Computed properties of Sr2Cu2ScAlN2 (Imma)

This crystal was built from SrCuGaN (P4/nmm; itself a constructed crystal) by replacing Ga by Al, then replacing 50% of the Al by Sc in an ordered pattern.

Method
We optimised the atoms and lattice with plane-wave r2SCAN in our DFT code, keeping the symmetry. For comparison we relaxed it with the hybrid HSE06 (our DFT code), PBEsol (our DFT code) and the machine-learned potential SevenNet-0.

Computing times, on virtual CPUs of a shared AMD EPYC server
Method | k-points | One run
r2SCAN (our DFT code) | 6×6×6 | 3 min on 1 CPU
r2SCAN (VASP) | 6×6×6 | not given
PBEsol (our DFT code) | 6×6×6 | 2 min on 1 CPU
r2SCAN+D3(BJ)-ATM+SOC (our DFT code) | 6×6×6 | 95 s on 6 CPUs
HSE06 (our DFT code) | 6×6×6 | 66 s on 12 CPUs
SevenNet-0 | n/a | under 1 s on 1 CPU
One run is the wall time to compute the 16-atom cell from scratch, at fixed geometry with those k-points, plus any analysis of its bands, orbitals and charges, which differs between methods.

HSE06 tends to make a metal's bands too wide and its moments too large, so a GGA is often nearer to measurement. The density of states is a broadened average over interpolated bands, and can be 20% or more from the value at the Fermi level itself.

Structure
The crystal is orthorhombic, Imma (No. 74), with a = 5.306 Å, b = 5.622 Å, c = 19.900 Å. Its sites are N 4e (0, 1/4, 0.5732), 4e (0, 1/4, 0.0690); Cu 8g (1/4, 0.043, 1/4); Sc 4e (0, 1/4, 0.6695); Al 4e (0, 1/4, 0.1594); Sr 4e (0, 1/4, 0.4387), 4e (0, 3/4, 0.0603).

Properties
Method | Formation energy (eV/atom) | Volume per atom (Å³) | Bulk modulus (GPa) | Density of states within 0.4 eV of E_F (states/eV per atom)
r2SCAN | −0.576 | 18.55 | n/a | 0.24
HSE06 | −0.467 | 18.74 | n/a | 0.20
PBEsol | −0.505 | 18.03 | 71 | 0.26
SevenNet-0 | −0.531 | 19.16 | n/a | n/a

It has no band gap in r2SCAN. It has none in HSE06 either.

Stability
At 0 K, PBEsol finds no imaginary vibration at the zone centre, though SevenNet-0 finds it unstable, with imaginary vibration at the zone centre (down to 38i cm⁻¹).